Relaxed structures from a DFT study of a (100) superlattice of rutile TiO2 and ZrO2; 3 and 3 cation planes in turn, stress-free

They can include metastable forms, forms that only their symmetry keeps from distorting, and reference structures, such as a clean host or a free molecule. Many lattices were held, and may come from another functional. Learned potentials proposed many of the starting structures, and made any amorphous part.

A crystal, started in the rutile structure (24 O, 6 Ti and 6 Zr atoms), loosely relaxed in PBEsol with the lattice free:
36
Lattice="-0.0205 4.7031 -0.0064 0.0083 -0.0084 6.2845 14.1755 -0.0616 0.0191" pbc="T T T"
Ti 4.572 -0.009 0.215
O 13.432 0.809 1.545
O 3.676 0.928 1.528
O 8.496 0.92 1.55
Zr 11.962 2.32 1.535
O 10.384 3.705 1.54
O 1.028 3.769 1.541
O 5.45 3.818 1.547
Zr 6.92 2.306 1.555
Ti 2.356 2.349 1.769
Ti 0.154 -0.002 2.873
Zr 9.453 -0.041 3.12
O 5.971 1.334 3.12
O 1.457 1.44 3.102
O 11.007 1.371 3.111
O 3.253 3.252 3.109
O 7.879 3.25 3.121
O 12.913 3.289 3.112
Ti 4.576 -0.014 3.358
O 13.436 0.805 4.687
O 3.68 0.924 4.671
O 8.5 0.916 4.692
Zr 6.924 2.302 4.697
Zr 11.967 2.315 4.677
O 10.388 3.701 4.682
O 1.032 3.765 4.683
O 5.454 3.813 4.689
Ti 2.36 2.345 4.911
Ti 0.158 -0.006 6.015
O 1.462 1.435 6.245
Zr 9.457 -0.045 6.262
O 5.975 1.33 6.262
O 11.011 1.367 6.253
O 3.257 3.248 6.252
O 7.883 3.246 6.263
O 12.917 3.285 6.254

A crystal, started in the rutile structure (TiZrO4), relaxed in PBEsol with the lattice free:
{"group": "P2", "cell": {"a": 4.701, "b": 3.146, "c": 14.171, "beta": 90.51}, "sites": [["O", "2e", 0.1949, 0.9854, 0.5637], ["O", "2e", 0.198, 0.9906, 0.89], ["O", "2e", 0.2107, 0.9897, 0.2453], ["O", "2e", 0.2972, 0.49, 0.0671], ["O", "2e", 0.2995, 0.482, 0.4072], ["O", "2e", 0.3165, 0.4902, 0.7191], ["Ti", "1b", 0, 0.5636, 0.5], ["Ti", "2e", 0.4984, 0.0653, 0.3441], ["Zr", "1c", 0.5, 0.9904, 0], ["Zr", "2e", 0.0038, 0.4921, 0.1779]]}

A crystal, started in the rutile structure (TiZrO4), relaxed in r2SCAN+rVV10 with the lattice free:
{"group": "P2", "cell": {"a": 4.697, "b": 3.152, "c": 14.172, "beta": 90.48}, "sites": [["O", "2e", 0.1938, 0.9877, 0.5634], ["O", "2e", 0.1989, 0.9911, 0.8896], ["O", "2e", 0.2113, 0.9904, 0.2458], ["O", "2e", 0.2964, 0.4904, 0.0671], ["O", "2e", 0.3006, 0.4853, 0.4073], ["O", "2e", 0.3167, 0.49, 0.7183], ["Ti", "1b", 0, 0.5586, 0.5], ["Ti", "2e", 0.4986, 0.0605, 0.3447], ["Zr", "1c", 0.5, 0.9906, 0], ["Zr", "2e", 0.0034, 0.4923, 0.1784]]}

A crystal, started in the rutile structure (TiZrO4), relaxed in LDA with the lattice free:
{"group": "P2", "cell": {"a": 4.66, "b": 3.118, "c": 14.063, "beta": 90.43}, "sites": [["O", "2e", 0.1931, 0.9891, 0.5635], ["O", "2e", 0.2006, 0.991, 0.8892], ["O", "2e", 0.2116, 0.99, 0.246], ["O", "2e", 0.2947, 0.4904, 0.067], ["O", "2e", 0.3011, 0.4851, 0.4076], ["O", "2e", 0.317, 0.4937, 0.718], ["Ti", "1b", 0, 0.5561, 0.5], ["Ti", "2e", 0.4996, 0.0576, 0.3448], ["Zr", "1c", 0.5, 0.9905, 0], ["Zr", "2e", 0.003, 0.492, 0.1786]]}
